Relaxed structures from a DFT study of the step N-H* + Hf(NEtMe)4 → N-Hf(NEtMe)3* + HNEtMe on AlN(10-10), with one NH2 on each top Al and one H on each top N

They can include metastable forms, forms that only their symmetry keeps from distorting, and reference structures, such as a clean host or a free molecule. Many lattices were held, and may come from another functional. Learned potentials proposed many of the starting structures, and made any amorphous part.

A slab (48 Al, 9 C, 59 H, 1 Hf and 63 N atoms), relaxed in r2SCAN+rVV10 with the first 72 atoms held:
180
Lattice="10.556 0 0 -4.6852 8.7729 0 0 0 28" pbc="T T F"
H 1.182 0.505 4.75
H 3.92 1.971 4.75
H 6.657 3.428 4.75
H -1.161 4.895 4.75
H 1.577 6.352 4.75
H 4.315 7.818 4.75
H 2.739 0.37 5.226
H 5.476 1.83 5.225
H 8.215 3.294 5.226
H 0.396 4.754 5.226
H 3.135 6.218 5.226
H 5.872 7.679 5.226
N 1.778 0.233 5.52
N 4.515 1.695 5.52
N 7.253 3.156 5.52
N -0.566 4.62 5.52
N 2.173 6.081 5.521
N 4.91 7.544 5.52
H 8.093 1.277 6.415
H 0.274 2.738 6.415
H 3.012 4.201 6.415
H 5.75 5.662 6.415
H -2.068 7.125 6.415
H 0.67 8.586 6.415
Al 1.391 0.721 7.24
Al 4.128 2.183 7.24
Al 6.866 3.645 7.24
Al -0.952 5.107 7.24
Al 1.786 6.569 7.24
Al 4.524 8.031 7.24
N 8.298 0.921 7.358
N 0.48 2.384 7.357
N 3.218 3.846 7.357
N 5.956 5.308 7.357
N -1.863 6.77 7.357
N 0.875 8.232 7.357
Al 6.633 0.752 8.207
N 3.023 0.95 8.173
Al 9.371 2.214 8.207
N 5.761 2.412 8.173
Al 1.553 3.676 8.207
N -2.057 3.875 8.173
Al 4.29 5.138 8.207
N 0.681 5.337 8.173
Al 7.028 6.6 8.207
N 3.418 6.799 8.173
Al -0.79 8.062 8.207
N -4.4 8.261 8.173
Al 0.003 0.001 9.963
N 6.924 0.212 9.982
Al 2.741 1.463 9.963
N -0.894 1.674 9.982
Al 5.479 2.925 9.963
N 1.844 3.136 9.982
Al -2.339 4.387 9.963
N 4.581 4.598 9.982
Al 0.398 5.849 9.963
N -3.237 6.06 9.982
Al 3.136 7.311 9.963
N -0.499 7.522 9.982
Al 5.278 0.001 10.881
N 1.648 0.214 10.866
Al 8.016 1.463 10.881
N 4.386 1.676 10.866
Al 0.198 2.925 10.881
N 7.124 3.138 10.866
Al 2.936 4.387 10.881
N -0.694 4.6 10.866
Al 5.673 5.849 10.881
N 2.043 6.062 10.866
Al -2.145 7.311 10.881
N 4.781 7.524 10.866
Al 1.37 0.731 12.658
N 8.297 0.945 12.666
Al 4.105 2.192 12.654
N 0.477 2.405 12.669
Al 6.844 3.656 12.653
N 3.213 3.867 12.666
Al -0.972 5.121 12.653
N 5.953 5.332 12.668
Al 1.766 6.58 12.655
N -1.865 6.796 12.671
Al 4.503 8.044 12.655
N 0.872 8.253 12.669
N 5.752 2.402 13.544
N -2.063 3.867 13.547
Al 6.651 0.731 13.565
N 3.015 0.941 13.557
Al -1.168 2.193 13.568
Al 1.57 3.655 13.569
Al 4.305 5.117 13.565
N 0.673 5.329 13.553
Al -3.512 6.585 13.568
N 3.414 6.792 13.552
Al -0.77 8.043 13.578
N 6.144 8.257 13.563
Al 10.543 0.021 15.341
N 6.947 0.219 15.348
Al 2.733 1.481 15.335
Al 5.455 2.941 15.316
Al 8.194 4.417 15.315
N 4.58 4.598 15.348
Al 0.385 5.875 15.327
Al 3.119 7.327 15.327
N -0.892 1.68 15.364
N 1.85 3.139 15.356
N -3.231 6.077 15.355
N -0.485 7.533 15.369
N 1.652 0.195 16.187
N 4.403 1.643 16.176
N 7.122 3.125 16.151
N -0.698 4.584 16.167
N 2.048 6.035 16.167
N 4.783 7.497 16.195
Al 8.016 1.465 16.263
Al 0.217 2.922 16.277
Al 2.952 4.375 16.293
Al 5.692 5.814 16.281
Al -2.119 7.305 16.295
Al 0.648 8.753 16.321
H 1.459 0.542 17.136
H 4.199 2 17.12
H 6.879 3.511 17.08
H -0.901 4.902 17.121
H 1.86 6.439 17.1
H 4.61 7.753 17.174
N 0.54 2.457 18.011
N 3.307 3.873 18.006
N 6.068 5.233 17.973
N -1.838 6.829 18.034
N 1.105 8.299 18.018
N 8.266 1.179 18.101
H 9.264 1.202 18.321
H 1.502 2.543 18.329
H 4.266 3.927 18.332
H 6.995 5.502 18.299
H -0.91 6.696 18.41
H 0.243 8.121 18.54
H 7.895 2.014 18.563
H 5.417 5.453 18.719
H 5.662 8.552 18.721
H -0.049 2.786 18.767
H 2.707 4.128 18.78
H -2.412 7.194 18.785
H 0.896 5.883 19.275
H 4.132 1.402 19.352
H 6.222 7.213 19.694
C 5.637 8.147 19.74
Hf 2.351 8.603 19.666
N 4.276 7.831 20.152
H 1.55 0.471 20.29
C 4.116 1.526 20.439
C 0.712 5.974 20.357
H 5.377 3.271 20.465
H -0.389 5.939 20.495
C 0.522 0.348 20.645
H 0.057 1.337 20.644
H 0.875 3.827 20.63
N 6.6 1.576 20.667
H 3.219 2.096 20.694
H 7.79 3.342 20.693
N 1.228 7.255 20.803
H 4.04 0.535 20.896
C 5.349 2.264 20.927
H 2.392 4.704 20.921
H 4.835 5.927 20.94
C 1.305 4.744 21.047
H 8.656 1.826 21.054
C 7.708 2.355 21.19
C 4.368 6.879 21.26
H 3.383 6.648 21.658
H -4.122 8.766 21.677
H 5.252 2.444 22.013
H 1.093 4.741 22.119
H 4.982 7.261 22.089
C 0.905 7.5 22.196
H 7.598 2.552 22.268
H -0.175 7.362 22.387
H 1.166 8.527 22.468
H 1.437 6.834 22.894

A slab (48 Al, 9 C, 59 H, 1 Hf and 63 N atoms), relaxed in rev-vdW-DF2 with the first 72 atoms held:
180
Lattice="10.556 0 0 -4.6852 8.7729 0 0 0 28" pbc="T T F"
H 1.182 0.505 4.75
H 3.92 1.971 4.75
H 6.657 3.428 4.75
H -1.161 4.895 4.75
H 1.577 6.352 4.75
H 4.315 7.818 4.75
H 2.739 0.37 5.226
H 5.476 1.83 5.225
H 8.215 3.294 5.226
H 0.396 4.754 5.226
H 3.135 6.218 5.226
H 5.872 7.679 5.226
N 1.778 0.233 5.52
N 4.515 1.695 5.52
N 7.253 3.156 5.52
N -0.566 4.62 5.52
N 2.173 6.081 5.521
N 4.91 7.544 5.52
H 8.093 1.277 6.415
H 0.274 2.738 6.415
H 3.012 4.201 6.415
H 5.75 5.662 6.415
H -2.068 7.125 6.415
H 0.67 8.586 6.415
Al 1.391 0.721 7.24
Al 4.128 2.183 7.24
Al 6.866 3.645 7.24
Al -0.952 5.107 7.24
Al 1.786 6.569 7.24
Al 4.524 8.031 7.24
N 8.298 0.921 7.358
N 0.48 2.384 7.357
N 3.218 3.846 7.357
N 5.956 5.308 7.357
N -1.863 6.77 7.357
N 0.875 8.232 7.357
Al 6.633 0.752 8.207
N 3.023 0.95 8.173
Al 9.371 2.214 8.207
N 5.761 2.412 8.173
Al 1.553 3.676 8.207
N -2.057 3.875 8.173
Al 4.29 5.138 8.207
N 0.681 5.337 8.173
Al 7.028 6.6 8.207
N 3.418 6.799 8.173
Al -0.79 8.062 8.207
N -4.4 8.261 8.173
Al 0.003 0.001 9.963
N 6.924 0.212 9.982
Al 2.741 1.463 9.963
N -0.894 1.674 9.982
Al 5.479 2.925 9.963
N 1.844 3.136 9.982
Al -2.339 4.387 9.963
N 4.581 4.598 9.982
Al 0.398 5.849 9.963
N -3.237 6.06 9.982
Al 3.136 7.311 9.963
N -0.499 7.522 9.982
Al 5.278 0.001 10.881
N 1.648 0.214 10.866
Al 8.016 1.463 10.881
N 4.386 1.676 10.866
Al 0.198 2.925 10.881
N 7.124 3.138 10.866
Al 2.936 4.387 10.881
N -0.694 4.6 10.866
Al 5.673 5.849 10.881
N 2.043 6.062 10.866
Al -2.145 7.311 10.881
N 4.781 7.524 10.866
Al 1.371 0.728 12.672
N 8.295 0.946 12.679
Al 4.106 2.189 12.667
N 0.476 2.406 12.681
Al 6.845 3.653 12.667
N 3.213 3.869 12.678
Al -0.971 5.118 12.667
N 5.952 5.333 12.68
Al 1.766 6.578 12.67
N -1.865 6.797 12.683
Al 4.503 8.041 12.669
N 0.872 8.255 12.682
Al 6.652 0.728 13.594
N 3.015 0.942 13.585
Al -1.167 2.189 13.596
N 5.751 2.402 13.573
Al 1.572 3.652 13.596
N -2.064 3.868 13.575
Al 4.307 5.114 13.592
N 0.672 5.33 13.582
Al -3.51 6.581 13.595
N 3.413 6.794 13.581
Al -0.768 8.04 13.606
N 6.143 8.257 13.59
Al 10.545 0.017 15.379
N 6.944 0.221 15.391
Al 2.735 1.476 15.374
N -0.893 1.681 15.403
Al 5.457 2.936 15.355
N 1.851 3.142 15.393
Al 8.196 4.412 15.352
N 4.579 4.601 15.386
Al 0.386 5.872 15.367
N -3.232 6.079 15.393
Al 3.121 7.323 15.367
N -0.484 7.537 15.41
N 1.65 0.196 16.247
N 4.401 1.644 16.238
N 7.121 3.127 16.209
N -0.699 4.584 16.225
N 2.046 6.039 16.231
Al 8.017 1.463 16.322
Al 0.219 2.919 16.332
Al 2.953 4.375 16.347
Al 5.695 5.81 16.336
Al -2.117 7.302 16.349
N 4.783 7.498 16.255
Al 0.65 8.751 16.386
H 6.867 3.525 17.142
H 1.442 0.561 17.197
H 4.182 2.017 17.184
H -0.919 4.915 17.183
H 1.849 6.461 17.166
H 4.603 7.771 17.237
N 6.085 5.211 18.034
N 0.564 2.433 18.071
N 3.318 3.853 18.067
N -1.831 6.798 18.095
N 1.114 8.289 18.096
N 8.279 1.172 18.17
H 7.027 5.477 18.35
H 9.287 1.211 18.383
H 1.543 2.542 18.367
H 4.292 3.915 18.378
H -0.887 6.686 18.465
H 7.894 2.01 18.638
H 0.238 8.128 18.62
H -0.012 2.788 18.838
H 2.732 4.154 18.848
H 5.44 5.444 18.793
H 5.677 8.567 18.835
H -2.402 7.181 18.852
H 4.16 1.408 19.438
H 0.874 5.87 19.388
H 6.247 7.194 19.783
Hf 2.369 8.587 19.758
C 5.659 8.137 19.852
N 4.295 7.813 20.264
H 1.593 0.441 20.415
C 4.145 1.539 20.533
C 0.693 5.972 20.477
H 5.431 3.281 20.555
H -0.416 5.961 20.622
C 0.558 0.316 20.776
H 0.097 1.316 20.803
N 6.639 1.563 20.779
H 3.248 2.125 20.786
H 0.786 3.815 20.777
H 7.867 3.316 20.87
N 1.239 7.249 20.915
H 4.055 0.545 21.001
C 5.389 2.268 21.023
H 2.352 4.645 21.023
H 4.908 5.925 21.077
H 8.698 1.764 21.23
C 1.262 4.728 21.174
C 7.751 2.313 21.349
C 4.385 6.863 21.381
H 3.389 6.59 21.745
H -4.079 8.708 21.808
H 5.287 2.456 22.117
H 4.956 7.272 22.24
H 1.074 4.746 22.259
C 0.919 7.514 22.31
H 7.609 2.496 22.435
H -0.174 7.406 22.501
H 1.213 8.54 22.58
H 1.433 6.83 23.018

A slab (48 Al, 9 C, 59 H, 1 Hf and 63 N atoms), relaxed in PBEsol with the first 72 atoms held:
180
Lattice="10.556 0 0 -4.6852 8.7729 0 0 0 28" pbc="T T F"
H 1.182 0.505 4.75
H 3.92 1.971 4.75
H 6.657 3.428 4.75
H -1.161 4.895 4.75
H 1.577 6.352 4.75
H 4.315 7.818 4.75
H 2.739 0.37 5.226
H 5.476 1.83 5.225
H 8.215 3.294 5.226
H 0.396 4.754 5.226
H 3.135 6.218 5.226
H 5.872 7.679 5.226
N 1.778 0.233 5.52
N 4.515 1.695 5.52
N 7.253 3.156 5.52
N -0.566 4.62 5.52
N 2.173 6.081 5.521
N 4.91 7.544 5.52
H 8.093 1.277 6.415
H 0.274 2.738 6.415
H 3.012 4.201 6.415
H 5.75 5.662 6.415
H -2.068 7.125 6.415
H 0.67 8.586 6.415
Al 1.391 0.721 7.24
Al 4.128 2.183 7.24
Al 6.866 3.645 7.24
Al -0.952 5.107 7.24
Al 1.786 6.569 7.24
Al 4.524 8.031 7.24
N 8.298 0.921 7.358
N 0.48 2.384 7.357
N 3.218 3.846 7.357
N 5.956 5.308 7.357
N -1.863 6.77 7.357
N 0.875 8.232 7.357
Al 6.633 0.752 8.207
N 3.023 0.95 8.173
Al 9.371 2.214 8.207
N 5.761 2.412 8.173
Al 1.553 3.676 8.207
N -2.057 3.875 8.173
Al 4.29 5.138 8.207
N 0.681 5.337 8.173
Al 7.028 6.6 8.207
N 3.418 6.799 8.173
Al -0.79 8.062 8.207
N -4.4 8.261 8.173
Al 0.003 0.001 9.963
N 6.924 0.212 9.982
Al 2.741 1.463 9.963
N -0.894 1.674 9.982
Al 5.479 2.925 9.963
N 1.844 3.136 9.982
Al -2.339 4.387 9.963
N 4.581 4.598 9.982
Al 0.398 5.849 9.963
N -3.237 6.06 9.982
Al 3.136 7.311 9.963
N -0.499 7.522 9.982
Al 5.278 0.001 10.881
N 1.648 0.214 10.866
Al 8.016 1.463 10.881
N 4.386 1.676 10.866
Al 0.198 2.925 10.881
N 7.124 3.138 10.866
Al 2.936 4.387 10.881
N -0.694 4.6 10.866
Al 5.673 5.849 10.881
N 2.043 6.062 10.866
Al -2.145 7.311 10.881
N 4.781 7.524 10.866
Al 1.371 0.729 12.666
N 8.295 0.946 12.675
Al 4.106 2.19 12.662
N 0.476 2.406 12.677
Al 6.845 3.653 12.661
N 3.213 3.868 12.673
Al -0.971 5.119 12.662
N 5.952 5.332 12.675
Al 1.766 6.579 12.665
N -1.864 6.797 12.678
Al 4.502 8.042 12.663
N 0.873 8.255 12.678
Al 6.651 0.728 13.585
N 3.015 0.941 13.572
Al -1.167 2.19 13.585
N 5.752 2.402 13.561
Al 1.572 3.653 13.585
N -2.063 3.867 13.563
Al 4.306 5.115 13.58
N 0.673 5.33 13.572
Al -3.51 6.582 13.582
N 3.413 6.794 13.572
Al -0.767 8.04 13.597
N 6.143 8.257 13.577
Al 5.456 2.935 15.34
Al 8.198 4.412 15.337
Al -0.01 0.018 15.362
N 6.943 0.223 15.381
Al 2.736 1.476 15.356
N -0.895 1.682 15.39
N 1.851 3.142 15.378
N 4.579 4.602 15.37
Al 0.387 5.871 15.354
N -3.23 6.078 15.373
Al 3.121 7.325 15.354
N -0.482 7.538 15.399
N 1.651 0.196 16.223
N 4.4 1.645 16.22
N 7.118 3.132 16.194
N -0.698 4.583 16.21
N 2.046 6.042 16.217
N 4.784 7.499 16.235
Al 8.015 1.469 16.303
Al 0.219 2.918 16.311
Al 2.951 4.377 16.323
Al 5.696 5.814 16.306
Al -2.12 7.303 16.324
Al 0.648 8.754 16.371
H 6.856 3.548 17.121
H 1.84 6.478 17.148
H 1.428 0.584 17.165
H 4.166 2.045 17.156
H -0.935 4.941 17.158
H 4.611 7.77 17.22
N 0.611 2.398 18.028
N 3.353 3.826 18.025
N 6.102 5.216 17.998
N 8.287 1.173 18.147
N -1.818 6.755 18.054
N 1.124 8.287 18.078
H 1.598 2.536 18.291
H 4.335 3.95 18.305
H 7.061 5.473 18.284
H 9.301 1.2 18.35
H -0.858 6.738 18.41
H 7.912 2.009 18.625
H 0.253 8.151 18.623
H 0.052 2.709 18.826
H 2.774 4.101 18.824
H 5.482 5.467 18.775
H -2.406 7.112 18.813
H 5.689 8.641 18.827
H 4.214 1.496 19.438
H 0.849 5.913 19.358
H 6.25 7.222 19.714
Hf 2.388 8.6 19.724
C 5.663 8.166 19.827
N 4.306 7.833 20.222
H 1.6 0.43 20.457
C 4.199 1.531 20.542
C 0.697 6.011 20.454
H -0.41 6.016 20.623
H 5.472 3.27 20.703
C 0.555 0.3 20.79
H 0.103 1.306 20.843
N 6.675 1.543 20.787
H 3.292 2.081 20.843
H 0.77 3.855 20.756
H 4.124 0.497 20.923
N 1.265 7.272 20.882
H 7.898 3.276 21.022
H 2.351 4.672 20.961
H 4.919 5.936 20.999
C 5.433 2.221 21.086
C 1.264 4.768 21.136
H 8.731 1.698 21.249
C 4.389 6.87 21.314
C 7.781 2.237 21.413
H 3.386 6.586 21.664
H -4.107 8.659 21.812
H 5.335 2.323 22.194
H 1.104 4.792 22.227
H 4.953 7.26 22.188
C 0.981 7.53 22.278
H 7.64 2.328 22.514
H -0.107 7.411 22.498
H 1.273 8.561 22.544
H 1.518 6.848 22.975
